Relaxed structures from a DFT study of these cases:
- Al vacancy in Al3Zr (I4/mmm)
- Zr vacancy in Al3Zr (I4/mmm)
- interstitial Al in Al3Zr (I4/mmm)
- interstitial Zr in Al3Zr (I4/mmm)
- Al on Zr's site in Al3Zr (I4/mmm)
- Zr on Al's site in Al3Zr (I4/mmm)

They can include metastable forms and reference structures, such as a clean host or a free molecule. Learned potentials proposed many of the starting structures, and made any amorphous part.

A periodic cell (Al150Zr49), relaxed in r2SCAN:
199
Lattice="10.0055 -10.0055 -8.6106 10.0055 10.0055 8.6106 -10.0055 -10.0055 8.6106" pbc="T T T"
Al 8.004 -8.003 -6.453
Al 5.998 -12.007 -4.314
Al 8.004 -10 -4.314
Al 6.004 -8.004 -4.307
Al 10.004 -8.004 -4.307
Al 8.004 -6.005 -4.303
Al 12.006 -6.003 -4.303
Al 6.014 -10.016 -2.152
Al 6.005 -6.006 -2.158
Al 10.004 -6.006 -2.158
Zr 4 -12.007 -2.053
Zr 8.004 -8.002 -2.053
Zr 4.013 -8.015 -2.034
Zr 4.007 -4.005 -2.04
Zr 8.004 -4.002 -2.044
Zr 12.002 -4.005 -2.04
Al 2.009 -16.002 0.004
Al 0.004 -14.006 0
Al 4.023 -13.991 0.007
Al 2.007 -12.007 -0.004
Al 6.059 -12.007 0.027
Al 8.004 -10.061 0.027
Al 0.004 -10.007 0
Al 4.023 -10.022 0.007
Al 2.009 -8.011 0.004
Al 6.019 -8.025 0.007
Al 9.989 -8.025 0.007
Al 4.008 -6.011 0.004
Al 8.004 -6.009 -0.004
Al 12 -6.011 0.004
Al 2.004 -4.004 -0.004
Al 6.005 -4.006 0
Al 10.004 -4.006 0
Al 14.004 -4.004 -0.004
Al 4.004 -2.001 0
Al 8.004 -2.001 0.001
Al 12.005 -2.001 0
Al 16.007 -2.001 -0.008
Zr 0 -16.007 2.044
Zr 0.006 -12.007 2.043
Zr 4.007 -12.007 2.046
Zr 0 -8.007 2.044
Zr 4.016 -8.018 2.045
Zr 8.004 -8.01 2.046
Zr 0.001 -4.004 2.034
Zr 4.004 -4.003 2.044
Zr 8.004 -4.008 2.043
Zr 12.004 -4.003 2.044
Zr 0.001 0.001 2.034
Zr 4.004 0 2.044
Zr 8.004 0.006 2.043
Zr 12.004 0 2.044
Zr 16.007 0.001 2.034
Al 6.108 -10.11 2.138
Al -2.001 -14.005 2.164
Al 2.01 -14.007 2.167
Al -2.001 -10.008 2.164
Al 2.01 -10.006 2.167
Al -2.001 -6.005 2.157
Al 2.008 -6.011 2.161
Al 6.004 -6.012 2.167
Al 10.005 -6.012 2.167
Al -2.001 -2.001 2.154
Al 2.003 -2.001 2.157
Al 6.006 -2.001 2.164
Al 10.003 -2.001 2.164
Al 14.006 -2.001 2.157
Al 2.008 2.008 2.161
Al 6.004 2.01 2.167
Al 10.005 2.01 2.167
Al 14 2.008 2.161
Al -4.003 -14.009 4.307
Al 0.001 -14.009 4.307
Al 4.008 -14.016 4.298
Al -2.001 -12.007 4.306
Al 2.006 -12.007 4.31
Al 5.986 -12.007 4.291
Al -4.003 -10.005 4.307
Al 0.001 -10.005 4.307
Al 4.008 -9.997 4.298
Al 8.004 -9.989 4.291
Al -2.001 -8.002 4.308
Al 2.001 -8.004 4.308
Al 5.995 -8.01 4.298
Al 10.014 -8.01 4.298
Al -4.001 -6.003 4.304
Al -0.001 -6.003 4.304
Al 4.002 -6.003 4.308
Al 8.004 -6.009 4.31
Al 12.007 -6.003 4.308
Al -2.001 -4.007 4.296
Al 2.001 -4.001 4.304
Al 6.002 -4.003 4.307
Al 10.006 -4.003 4.307
Al 14.008 -4.001 4.304
Al 0.005 -2.001 4.296
Al 4 -2.001 4.308
Al 8.004 -2.001 4.306
Al 12.009 -2.001 4.308
Al 2.001 -0.001 4.304
Al 6.002 0.001 4.307
Al 10.006 0.001 4.307
Al 14.008 -0.001 4.304
Al 4.002 2.001 4.308
Al 8.004 2.006 4.31
Al 12.007 2.001 4.308
Al 5.995 4.008 4.298
Al 10.014 4.008 4.298
Al 14.008 4.002 4.308
Al -4.002 -12.007 6.449
Al 0 -12.007 6.449
Al 4.001 -12.007 6.422
Al 8.004 -8.003 6.422
Al 8.004 -4.002 6.449
Al 8.004 0 6.449
Al 8.004 4.001 6.422
Al -4 -8.002 6.452
Al -0.002 -8.002 6.452
Al 4 -8.002 6.457
Al -3.991 -3.991 6.459
Al -0.011 -3.991 6.459
Al 3.999 -4 6.452
Al 12.009 -4 6.452
Zr -2.001 -2.001 6.54
Al -0.011 -0.011 6.459
Al 3.999 -0.002 6.452
Al 12.009 -0.002 6.452
Al 4 4 6.457
Al 12.009 4 6.457
Zr -5.999 -10.002 6.57
Zr -2.001 -10.006 6.567
Zr 1.997 -10.002 6.57
Zr 6.004 -10.007 6.558
Zr -5.992 -5.992 6.577
Zr -2.001 -6.006 6.558
Zr 1.99 -5.992 6.577
Zr 6 -5.999 6.57
Zr 10.009 -5.999 6.57
Zr 2.004 -2.001 6.558
Zr 6.003 -2.001 6.567
Zr 10.005 -2.001 6.567
Zr 1.99 1.99 6.577
Zr 6 1.997 6.57
Zr 10.009 1.997 6.57
Zr 6.004 6.004 6.558
Zr 10.004 6.004 6.558
Al -8.001 -10.003 8.607
Al -4.001 -10.001 8.611
Al -0.002 -10.001 8.611
Al 3.999 -10.003 8.607
Al 8.004 -10.004 8.602
Al -5.997 -7.997 8.615
Al -2.001 -7.999 8.607
Al 1.995 -7.997 8.615
Al 6.001 -8.001 8.607
Al 10.008 -8.001 8.607
Al -3.986 -5.983 8.618
Al -0.016 -5.983 8.618
Al 3.995 -5.997 8.615
Al 8.004 -6.001 8.61
Al 1.98 -3.986 8.618
Al 5.999 -4.001 8.611
Al -2.001 -3.946 8.638
Al -0.056 -2.001 8.638
Al 3.996 -2.001 8.607
Al 8.004 -2.001 8.612
Al 1.98 -0.016 8.618
Al 5.999 -0.002 8.611
Al 3.995 1.995 8.615
Al 8.004 1.999 8.61
Al 6.001 3.999 8.607
Al 10.008 3.999 8.607
Al 8.004 6.002 8.602
Al 10.007 8.004 8.602
Zr 6.002 6.002 10.645
Zr -5.989 -5.989 10.655
Zr -2.001 -5.998 10.657
Zr 1.987 -5.989 10.655
Zr 6.003 -6.001 10.654
Al -3.897 -3.897 10.749
Al -0.105 -3.897 10.749
Zr 1.996 -2.001 10.657
Zr 5.997 -2.001 10.654
Al -0.105 -0.105 10.749
Zr 1.987 1.987 10.655
Zr 6.003 1.999 10.654
Al 3.994 -4.002 10.777
Al 3.994 0 10.777
Al 3.995 3.995 10.772
Al -2.001 -4.019 12.901
Al 1.996 -4.01 12.908
Al 0.017 -2.001 12.901
Al 3.997 -2.001 12.921
Al 1.996 0.008 12.908
Al 4.003 2.001 12.918
Al -2.001 -2.001 14.995
Al 2.003 -2.001 15.032
Al 2.004 2.004 15.067
Zr -0.001 -0.001 15.168

A periodic cell (Al149Zr50), relaxed in r2SCAN:
199
Lattice="10.0055 -10.0055 -8.6106 10.0055 10.0055 8.6106 -10.0055 -10.0055 8.6106" pbc="T T T"
Al 8.004 -11.981 -6.479
Al 8.004 -8.03 -6.479
Al 12.001 -8.008 -6.458
Al 6.005 -11.999 -4.312
Al 8.004 -10.005 -4.32
Al 6.005 -8.012 -4.312
Al 10.004 -8.012 -4.312
Al 8.004 -6.011 -4.312
Al 12.006 -6.005 -4.308
Al 6.005 -10.005 -2.165
Al 6.004 -6.003 -2.17
Al 10.005 -6.003 -2.17
Zr 4.001 -12.009 -2.041
Zr 4.001 -8.002 -2.041
Zr 8.004 -8.002 -2.037
Zr 4.002 -4 -2.044
Zr 8.004 -4 -2.043
Zr 12.007 -4 -2.044
Al 1.989 -16.03 0
Al 0.003 -14.008 0
Al 3.995 -14.013 0
Al 1.999 -12.004 0
Al 6.001 -12.009 0
Al -0.001 -10.005 0
Al 4.002 -10.005 0
Al 8.004 -10.005 0
Al 1.999 -8.007 0
Al 6.001 -8.002 0
Al 10.007 -8.002 0
Al 0.003 -6.003 0
Al 3.995 -5.998 0
Al 8.004 -6.001 0
Al 12.014 -5.998 0
Al 1.989 -3.981 0
Al 6.001 -3.999 0
Al 10.008 -3.999 0
Al 14.02 -3.981 0
Al 4 -1.997 0
Al 8.004 -1.999 0
Al 12.009 -1.997 0
Al 16.059 -1.956 0
Al 1.963 0 0
Al 6.002 0 0
Al 10.007 0 0
Al 14.045 0 0
Zr -0.005 -16.012 2.04
Zr 0.001 -12.005 2.045
Zr 4.001 -12.009 2.041
Zr 0.001 -8.006 2.045
Zr 4.001 -8.002 2.041
Zr 8.004 -8.002 2.037
Zr -0.005 -3.999 2.04
Zr 4.002 -4 2.044
Zr 8.004 -4 2.043
Zr 12.007 -4 2.044
Zr 3.997 0 2.042
Zr 8.004 0 2.045
Zr 12.011 0 2.042
Zr 0.011 0 2.067
Zr 15.998 0 2.067
Al -2.001 -14.006 2.162
Al 1.998 -14.011 2.158
Al -2.001 -10.005 2.163
Al 2.003 -10.005 2.168
Al 6.005 -10.005 2.165
Al -2.001 -6.005 2.162
Al 1.998 -5.999 2.158
Al 6.004 -6.003 2.17
Al 10.005 -6.003 2.17
Al 1.995 -1.998 2.153
Al 6.002 -1.999 2.161
Al 10.007 -1.999 2.161
Al 14.013 -1.998 2.153
Al 6.002 1.999 2.161
Al 10.007 1.999 2.161
Al 14.013 1.998 2.153
Al -4.002 -14.01 4.303
Al -0.001 -14.01 4.303
Al 4.003 -14.006 4.308
Al -2.001 -12.007 4.304
Al 2.002 -12.006 4.305
Al 6.005 -11.999 4.312
Al -4.001 -10.005 4.304
Al -0.001 -10.005 4.304
Al 4.003 -10.005 4.31
Al 8.004 -10.005 4.32
Al -2.001 -8.004 4.304
Al 2.002 -8.005 4.305
Al 6.005 -8.012 4.312
Al 10.004 -8.012 4.312
Al -4.002 -6.001 4.303
Al -0.001 -6.001 4.303
Al 4.003 -6.005 4.308
Al 8.004 -6.011 4.312
Al 12.006 -6.005 4.308
Al -2.001 -3.994 4.299
Al 2 -4.001 4.303
Al 6.004 -4.004 4.308
Al 10.005 -4.004 4.308
Al 14.009 -4.001 4.303
Al -0.002 -1.993 4.299
Al 4.002 -2.001 4.305
Al 8.004 -2.001 4.306
Al 12.007 -2.001 4.305
Al 2 0 4.301
Al 6.004 0 4.307
Al 10.004 0 4.307
Al 14.008 0 4.301
Al 4.002 2.001 4.305
Al 8.004 2.001 4.306
Al 12.007 2.001 4.305
Al 6.004 4.004 4.308
Al 10.005 4.004 4.308
Al 14.009 4.001 4.303
Al -4.004 -12.005 6.449
Al 0.002 -12.005 6.449
Al -4.004 -8.006 6.449
Al 0.002 -8.006 6.449
Al -4.002 -4.003 6.441
Al 0 -4.003 6.441
Al 8.004 -4.001 6.449
Al -0.002 0 6.446
Al 4 0 6.442
Al 8.004 0 6.447
Al 12.008 0 6.442
Al 8.004 4.001 6.449
Al 4.008 -12.003 6.458
Al 8.004 -11.981 6.479
Zr 5.992 -10.005 6.543
Al 4.008 -8.008 6.458
Al 8.004 -8.03 6.479
Al 12.001 -8.008 6.458
Al 4.005 -4.006 6.452
Al 12.004 -4.006 6.452
Al 4.005 4.006 6.452
Al 12.004 4.006 6.452
Zr -6.008 -10.005 6.568
Zr -2.001 -10.005 6.566
Zr 2.006 -10.005 6.568
Zr -6.004 -6.005 6.567
Zr -2.001 -6.006 6.568
Zr 2.001 -6.005 6.567
Zr 6.009 -6.006 6.571
Zr 10 -6.006 6.571
Zr -2.001 -2.003 6.574
Zr 2.002 -2.003 6.569
Zr 6.003 -2 6.566
Zr 10.006 -2 6.566
Zr 2.002 2.003 6.569
Zr 6.003 2 6.566
Zr 10.006 2 6.566
Zr 6.009 6.006 6.571
Zr 10 6.006 6.571
Al -6.006 -8.008 8.611
Al -2.001 -8.006 8.611
Al 2.003 -8.008 8.611
Al 6.054 -8.049 8.611
Al 9.955 -8.049 8.611
Al -4.004 -6.006 8.611
Al 0.002 -6.006 8.611
Al 4.014 -6.024 8.611
Al 8.004 -5.983 8.611
Al -2.001 -4.005 8.611
Al 2.008 -4.007 8.611
Al 6 -4.002 8.611
Al 0.002 -2.003 8.611
Al 4.004 -1.999 8.611
Al 8.004 -2.002 8.611
Al 2.001 0 8.611
Al 6.004 0 8.611
Al 4.004 1.999 8.611
Al 8.004 2.002 8.611
Al 6 4.002 8.611
Al 8.004 5.983 8.611
Al 9.955 8.049 8.611
Zr -2.001 -2.003 10.647
Zr -6.004 -6.005 10.655
Zr -2.001 -6.006 10.653
Zr 2.001 -6.005 10.655
Zr 6.009 -6.006 10.651
Zr 2.002 -2.003 10.652
Zr 6.003 -2 10.655
Zr 2.002 2.003 10.652
Zr 6.003 2 10.655
Zr 6.009 6.006 10.651
Al -4.002 -4.003 10.78
Al 0 -4.003 10.78
Al 4.005 -4.006 10.769
Al -0.002 0 10.775
Al 4 0 10.779
Al 4.005 4.006 10.769
Al -2.001 -3.994 12.923
Al 2 -4.001 12.918
Al -0.002 -1.993 12.922
Al 4.002 -2.001 12.916
Al 2 0 12.92
Al 4.002 2.001 12.916
Al 1.995 -1.998 15.068
Zr 0.011 0 15.154

A periodic cell (Al149Zr50), relaxed in r2SCAN:
199
Lattice="10.0055 -10.0055 -8.6106 10.0055 10.0055 8.6106 -10.0055 -10.0055 8.6106" pbc="T T T"
Al 8.006 -8.004 -6.45
Al 6.004 -12.007 -4.306
Al 8.004 -10.005 -4.305
Al 6 -8.001 -4.305
Al 10.005 -8.006 -4.305
Al 8.004 -6.003 -4.305
Al 12.007 -6.003 -4.305
Al 6.003 -10.007 -2.161
Al 6.001 -6.002 -2.163
Al 10.005 -6.004 -2.16
Zr 4.001 -12.007 -2.044
Zr 4.004 -8.007 -2.044
Zr 8.005 -8.006 -2.041
Zr 4.003 -3.997 -2.042
Zr 8.004 -4.002 -2.044
Zr 12.007 -4.002 -2.044
Zr 16.008 -3.997 -2.042
Al 0 -18.002 0.004
Al 2.001 -16.006 -0.001
Al 0 -14.006 0.001
Al 3.999 -14.008 0.001
Al 1.999 -12.007 -0.001
Al 5.996 -12.007 -0.004
Al 0 -10.008 0.001
Al 3.999 -10.005 0.001
Al 8.007 -10.006 0.007
Al 2.001 -8.007 -0.001
Al 6.003 -8.003 0.002
Al 10.005 -8.011 0.006
Al 0 -6.011 0.004
Al 4.004 -6.003 -0.002
Al 8.002 -6.003 0.001
Al 12.009 -6.003 0.001
Al 2 -4 -0.007
Al 6.003 -4.004 -0.001
Al 10.005 -4.002 0.001
Al 14.008 -4.004 -0.001
Al 3.996 -2.001 -0.006
Al 8.005 -2.001 -0.001
Al 12.006 -2.001 -0.001
Al 16.015 -2.001 -0.006
Al 10.005 -0.001 0.001
Zr 0 -16.008 2.044
Zr 0 -12.007 2.045
Zr 3.999 -12.007 2.044
Zr 7.973 -12.007 2.021
Zr 0 -8.005 2.044
Zr 3.999 -8.003 2.044
Zr 8.009 -8.004 2.042
Zr 12.001 -8.004 2.042
Zr 0 -4 2.039
Zr 4 -4.001 2.041
Zr 8.004 -4.002 2.044
Zr 12.006 -4.002 2.044
Zr 0 -0.002 2.039
Zr 4 -0.001 2.041
Zr 8.004 0 2.044
Zr 12.006 0 2.044
Zr 16.01 -0.001 2.041
Al -2.001 -14.007 2.162
Al 2.001 -14.007 2.162
Al -2.001 -10.006 2.162
Al 2.001 -10.006 2.162
Al 6.001 -10.001 2.168
Al -2 -6.003 2.161
Al 2 -6.003 2.161
Al 6.005 -6.006 2.163
Al 10.005 -6.005 2.165
Al -1.999 -2.001 2.159
Al 1.999 -2.001 2.159
Al 6.003 -2.001 2.16
Al 10.005 -2.001 2.161
Al 14.008 -2.001 2.16
Al 2 2.001 2.161
Al 6.005 2.004 2.163
Al 10.005 2.003 2.165
Al 14.006 2.004 2.163
Al -4.003 -14.005 4.306
Al 0 -14.007 4.306
Al 4.003 -14.005 4.306
Al -2.002 -12.007 4.305
Al 2.002 -12.007 4.305
Al 6.023 -12.007 4.296
Al -4.003 -10.008 4.306
Al 0 -10.006 4.306
Al 4.003 -10.008 4.306
Al 8.032 -10.033 4.305
Al -2.001 -8.005 4.305
Al 2.001 -8.005 4.305
Al 6.019 -8.021 4.305
Al 10.005 -8.024 4.314
Al -4.006 -6.007 4.305
Al 0 -6.002 4.306
Al 4.006 -6.007 4.305
Al 8.007 -6.004 4.305
Al 12.004 -6.004 4.305
Al -2.001 -4.002 4.305
Al 2.001 -4.002 4.305
Al 6.004 -4.002 4.305
Al 10.005 -4.003 4.306
Al 14.007 -4.002 4.305
Al 0 -2.001 4.305
Al 4.001 -2.001 4.305
Al 8.005 -2.001 4.305
Al 12.006 -2.001 4.305
Al 2.001 0 4.305
Al 6.004 0 4.305
Al 10.005 0.001 4.306
Al 14.007 0 4.305
Al 4.006 2.004 4.305
Al 8.007 2.002 4.305
Al 12.004 2.002 4.305
Al 6.019 4.018 4.305
Al 10.005 4.022 4.314
Al 13.991 4.018 4.305
Al -4.004 -12.007 6.446
Al 4.004 -12.007 6.446
Al -4.005 -8.006 6.447
Al 4.005 -8.006 6.447
Al 8 -8.002 6.443
Al 8.005 -4.002 6.448
Al 12.006 -4.002 6.448
Al 8.005 -0.001 6.448
Al 12.006 -0.001 6.448
Al 4.005 4.004 6.447
Al 8 4 6.443
Al 12.011 4 6.443
Al 0 -12.007 6.45
Al 0 -8.004 6.451
Al -4.002 -4.001 6.45
Al 0 -4 6.452
Al 4.002 -4.001 6.45
Al 0 -0.002 6.452
Al 4.002 -0.002 6.45
Zr -6.003 -10.011 6.569
Zr -2.001 -10.006 6.566
Zr 2.001 -10.006 6.566
Zr 6.003 -10.011 6.569
Zr 10.005 -9.974 6.59
Zr -6.002 -6 6.566
Zr -2 -6.002 6.569
Zr 2 -6.002 6.569
Zr 6.002 -6 6.566
Zr 10.005 -6 6.567
Zr -1.999 -2.001 6.572
Zr 1.999 -2.001 6.572
Zr 6.004 -2.001 6.567
Zr 10.005 -2.001 6.565
Zr 2 1.999 6.569
Zr 6.002 1.998 6.566
Zr 10.005 1.998 6.567
Zr 10.005 5.971 6.59
Al -8.005 -10.008 8.604
Al -4.002 -10.003 8.61
Al 4.002 -10.003 8.61
Al 8.005 -10.008 8.604
Al -6.002 -8.004 8.608
Al -2.003 -8.005 8.612
Al 2.003 -8.005 8.612
Al 6.002 -8.004 8.608
Al -4.002 -6.005 8.613
Al 0 -5.997 8.617
Al 4.002 -6.005 8.613
Al 8.004 -6 8.61
Al -1.998 -4.001 8.617
Al 1.998 -4.001 8.617
Al 6.006 -4.002 8.612
Al 0 -2.001 8.629
Al 4.01 -2.001 8.607
Al 8.006 -2.001 8.61
Al 1.998 -0.001 8.617
Al 6.006 0 8.612
Al 4.002 2.003 8.613
Al 8.004 1.998 8.61
Al 6.002 4.002 8.608
Al 8.005 6.006 8.604
Al 10.005 8.004 8.592
Zr 2.033 -2.001 10.632
Zr -6.006 -6.005 10.655
Zr -1.996 -6.004 10.652
Zr 1.996 -6.004 10.652
Zr 6.006 -6.005 10.655
Zr 6.006 -2.001 10.655
Zr 6.006 2.003 10.655
Zr 6.005 6.004 10.652
Al -4.004 -4.007 10.778
Al 4.004 -4.007 10.778
Al 4.004 0.005 10.778
Al 4.001 4 10.774
Al 0 -3.956 10.872
Al 0 -0.046 10.872
Al -1.974 -3.975 12.916
Al 1.974 -3.975 12.916
Al 3.982 -2.001 12.907
Al 1.974 -0.027 12.916
Al 3.986 1.985 12.916
Al -1.955 -2.001 14.96
Al 1.955 -2.001 14.96
Al 2.006 2.003 15.054

A periodic cell (Al149Zr50), relaxed in r2SCAN:
199
Lattice="10.0055 -10.0055 -8.6106 10.0055 10.0055 8.6106 -10.0055 -10.0055 8.6106" pbc="T T T"
Al 8.004 -8.008 -6.463
Al 6.001 -12.007 -4.303
Al 8.004 -10.003 -4.303
Al 6.004 -8.006 -4.307
Al 10.005 -8.006 -4.307
Al 8.004 -6.006 -4.308
Al 12.007 -6.003 -4.305
Al 6.005 -10.007 -2.159
Al 6.004 -6.004 -2.162
Al 10.005 -6.004 -2.162
Zr 4.003 -12.007 -2.041
Zr 4.004 -8.007 -2.043
Zr 8.004 -8.006 -2.041
Zr 4 -3.998 -2.045
Zr 8.004 -4.002 -2.046
Zr 12.009 -3.998 -2.045
Al 2 -16.008 -0.001
Al 4.002 -14.008 0.004
Al 2 -12.007 -0.001
Al 6.004 -12.007 0.007
Al 4.002 -10.005 0.004
Al 8.004 -10.006 0.007
Al 2 -8.005 -0.001
Al 6.003 -8.004 0.004
Al 10.006 -8.004 0.004
Al 4.003 -6.003 -0.001
Al 8.004 -6.002 -0.001
Al 12.006 -6.003 -0.001
Al 1.997 -4.007 -0.006
Al 6.002 -4.002 -0.002
Al 10.006 -4.002 -0.002
Al 14.012 -4.007 -0.006
Al 4.004 -2.001 -0.002
Al 8.004 -2.001 -0.002
Al 12.005 -2.001 -0.002
Al 16.031 -2.001 -0.03
Zr -0.001 -16.01 2.043
Zr -0.001 -12.007 2.043
Zr 4 -12.007 2.045
Zr -0.001 -8.003 2.043
Zr 4 -8.003 2.044
Zr 8.004 -8.002 2.045
Zr -0.004 -3.998 2.041
Zr 4.001 -4.002 2.043
Zr 8.004 -4.001 2.043
Zr 12.007 -4.002 2.043
Zr -0.004 -0.004 2.041
Zr 4.001 -0.001 2.043
Zr 8.004 -0.001 2.043
Zr 12.007 -0.001 2.043
Zr 16.013 -0.004 2.041
Al -2.001 -5.999 2.148
Al 1.997 -2.001 2.148
Al 14.012 -2.001 2.148
Al -2.001 -14.008 2.16
Al 2.001 -14.008 2.167
Al -2.001 -10.005 2.16
Al 2.001 -10.005 2.167
Al 6.005 -10.007 2.189
Al 1.999 -6.002 2.155
Al 6.003 -6.003 2.167
Al 10.006 -6.003 2.167
Al -2.001 -2.001 2.187
Al 6.003 -2.001 2.16
Al 10.006 -2.001 2.16
Al 1.999 1.999 2.155
Al 6.003 2.001 2.167
Al 10.006 2.001 2.167
Al 14.009 1.999 2.155
Al -4.002 -14.008 4.305
Al 0 -14.008 4.305
Al 4.002 -14.006 4.311
Al -2.001 -12.007 4.305
Al 2.002 -12.007 4.305
Al 6.013 -12.007 4.338
Al -4.002 -10.005 4.305
Al 0 -10.005 4.305
Al 4.002 -10.007 4.311
Al 8.004 -10.015 4.338
Al -2.001 -8.002 4.303
Al 2.001 -8.005 4.306
Al 6.005 -8.004 4.311
Al 10.004 -8.004 4.311
Al -4.001 -6.001 4.303
Al -0.001 -6.001 4.303
Al 4.003 -6.003 4.306
Al 8.004 -6.004 4.305
Al 12.006 -6.003 4.306
Al -2.001 -4.005 4.307
Al 1.999 -4.001 4.303
Al 6.003 -4.002 4.305
Al 10.006 -4.002 4.305
Al 14.01 -4.001 4.303
Al 0.003 -2.001 4.307
Al 4 -2.001 4.303
Al 8.004 -2.001 4.305
Al 12.009 -2.001 4.303
Al 1.999 -0.001 4.303
Al 6.003 0 4.305
Al 10.006 0 4.305
Al 14.01 -0.001 4.303
Al 4.003 2.001 4.306
Al 8.004 2.002 4.305
Al 12.006 2.001 4.306
Al 6.005 4.002 4.311
Al 10.004 4.002 4.311
Al 14.008 4.003 4.306
Al -4.002 -12.007 6.446
Al 0 -12.007 6.446
Al -4.002 -8.003 6.448
Al -0.001 -8.003 6.448
Al 4.001 -4.002 6.448
Al 8.004 -4.002 6.446
Al 12.007 -4.002 6.448
Al 4.001 -0.001 6.448
Al 8.004 0 6.446
Al 12.007 -0.001 6.448
Al 4.032 -12.007 6.452
Al 4.001 -8.003 6.456
Al 8.004 -8.035 6.452
Al -4 -4 6.452
Al -0.002 -4 6.452
Al -0.002 -0.002 6.452
Al 4.001 4.001 6.456
Al 8.004 4.032 6.452
Al 12.008 4.001 6.456
Zr -6.006 -10.01 6.565
Zr -2.001 -10.005 6.564
Zr 2.003 -10.01 6.565
Zr 5.988 -9.99 6.57
Zr -6.001 -6.001 6.568
Zr -2.001 -6.002 6.57
Zr 1.999 -6.001 6.568
Zr 6.007 -6.006 6.565
Zr 10.001 -6.006 6.565
Zr -2.001 -2.001 6.573
Zr 2 -2.001 6.57
Zr 6.003 -2.001 6.564
Zr 10.005 -2.001 6.564
Zr 1.999 1.999 6.568
Zr 6.007 2.003 6.565
Zr 10.001 2.003 6.565
Zr 5.988 5.988 6.57
Zr 10.021 5.988 6.57
Al -8.009 -10.001 8.605
Al -4.003 -10.006 8.609
Al 0.001 -10.006 8.609
Al 4.007 -10.001 8.605
Al 8.004 -10.027 8.581
Al -6.003 -8.005 8.61
Al -2.001 -8.005 8.61
Al 2.001 -8.005 8.61
Al 5.999 -8.009 8.605
Al 10.01 -8.009 8.605
Al -4.003 -6.003 8.614
Al 0 -6.003 8.614
Al 4.003 -6.003 8.61
Al 8.004 -6.002 8.609
Al -2.001 -4.002 8.617
Al 2.001 -4.003 8.614
Al 6.003 -4.003 8.609
Al 10.005 -4.003 8.609
Al 0 -2.001 8.617
Al 4.003 -2.001 8.61
Al 8.004 -2.001 8.608
Al 2.001 0 8.614
Al 6.003 0.001 8.609
Al 10.005 0.001 8.609
Al 4.003 2.001 8.61
Al 8.004 1.999 8.609
Al 5.999 4.007 8.605
Al 10.01 4.007 8.605
Al 8.004 6.025 8.581
Al 9.983 8.004 8.581
Zr -6.005 -6.005 10.654
Zr -2.001 -6.006 10.656
Zr 2.003 -6.005 10.654
Zr 6.004 -6.004 10.654
Zr -2.001 -2.001 10.667
Zr 2.004 -2.001 10.656
Zr 6.005 -2.001 10.653
Zr 2.003 2.003 10.654
Zr 6.004 2.002 10.654
Zr 6.008 6.008 10.652
Al -4.001 -4.001 10.799
Al -0.002 -4.001 10.799
Al 4.003 -4.003 10.778
Al -0.002 -0.002 10.799
Al 4.003 0.001 10.778
Al 4.004 4.004 10.766
Al -2.001 -3.992 12.948
Al 2.002 -4.001 12.921
Al -0.01 -2.001 12.948
Al 4.001 -2.001 12.916
Al 2.002 -0.002 12.921
Al 4.002 2.001 12.917
Al 1.971 -2.001 15.062
Al 2.002 2.002 15.066
Zr 0.015 0.015 15.18
